Relaxed structures from a DFT study of the etch step (*Ge)(*GeH)(*Si)Si(OH) + H2O(g) + H2O(g) → (*Ge)(*Si)Si(OH)2 + *GeH2 + H2O(g) (H2O breaking the Si-Ge dimer bond, with a second H2O as the proton's relay) on Si0.5Ge0.5(100), with OH on each dimer's Si and H on its Ge, on alternate sides of the row

They can include metastable forms, forms that only their symmetry keeps from distorting, and reference structures, such as a clean host or a free molecule. Many lattices were held, and may come from another functional. Learned potentials proposed many of the starting structures, and made any amorphous part.

A slab (28 Ge, 26 H, 5 O and 28 Si atoms), relaxed in r2SCAN+rVV10 with the first 32 atoms held:
87
Lattice="11.0667 0 0 0 11.0667 0 0 0 27.5" pbc="T T F"
H 3.598 0.842 6.015
H 9.121 0.841 6.005
H 4.704 1.916 6.021
H 10.257 1.954 6.036
H 0.807 3.582 6.037
H 6.372 3.599 6.017
H 1.93 4.685 6.029
H 7.483 4.721 6.046
H 9.133 6.326 6.044
H 3.584 6.371 6
H 4.724 7.489 6.036
H 10.237 7.505 6.044
H 0.831 9.102 6.049
H 6.342 9.119 6.042
H 1.928 10.234 6.017
H 7.467 10.225 6.018
Ge 2.767 0 6.959
Ge 8.3 0 6.959
Si 0 2.767 6.959
Ge 5.533 2.767 6.959
Ge 2.767 5.533 6.959
Si 8.3 5.533 6.959
Si 0 8.3 6.959
Si 5.533 8.3 6.959
Si 1.383 1.383 8.343
Ge 6.917 1.383 8.343
Si 4.15 4.15 8.343
Ge 9.683 4.15 8.343
Si 1.383 6.917 8.343
Si 6.917 6.917 8.343
Ge 4.15 9.683 8.343
Ge 9.683 9.683 8.343
Si 2.741 2.803 9.674
Si 0.039 5.521 9.706
Ge 5.53 5.535 9.727
Ge 2.753 8.28 9.746
Si 8.263 8.281 9.687
Si 5.54 11.065 9.718
Ge 0 0.043 9.764
Ge 8.335 2.738 9.792
Ge 4.139 1.412 11.037
Ge 9.644 6.878 11.037
Si 1.377 4.135 11.094
Si 6.933 4.162 11.068
Si 1.397 9.701 11.068
Ge 6.899 9.658 11.124
Si 9.717 1.396 11.233
Ge 4.156 6.918 11.23
Si 2.762 -0.001 12.372
Si 8.229 5.514 12.426
Ge 11.045 8.327 12.387
Si 0.072 2.777 12.534
Ge 5.564 2.826 12.452
Ge 2.709 5.48 12.605
Si 5.542 8.33 12.616
Ge 8.324 11.021 12.595
Si 1.441 1.3 13.823
Ge 9.687 4.223 13.843
Si 4.072 9.764 13.835
Ge 6.827 1.358 13.94
Si 6.956 6.883 13.863
Ge 1.288 6.978 13.942
Si 9.765 9.626 13.925
Ge 4.187 4.111 13.997
Si 4.965 0.422 15.144
Ge 8.793 7.795 15.135
Ge 2.246 8.885 15.123
Si 0.505 10.598 15.088
Ge 3.239 2.179 15.164
Ge 8.494 2.594 15.206
Si 10.527 6.038 15.163
Si 5.494 5.666 15.273
H 9.558 1.554 15.614
O 4.358 6.695 15.878
H 7.027 4.503 16.502
H 4.66 7.33 16.539
H 2.809 2.495 16.615
H 8.032 3.137 16.579
O 6.234 5.046 16.603
H 8.371 8.161 16.578
H 2.587 8.622 16.606
O 10.854 5.462 16.683
O 0.256 10.933 16.696
O 5.315 10.901 16.658
H 10.713 0.588 16.887
H 5.524 0.479 17.34
H 0.257 6.052 17.28
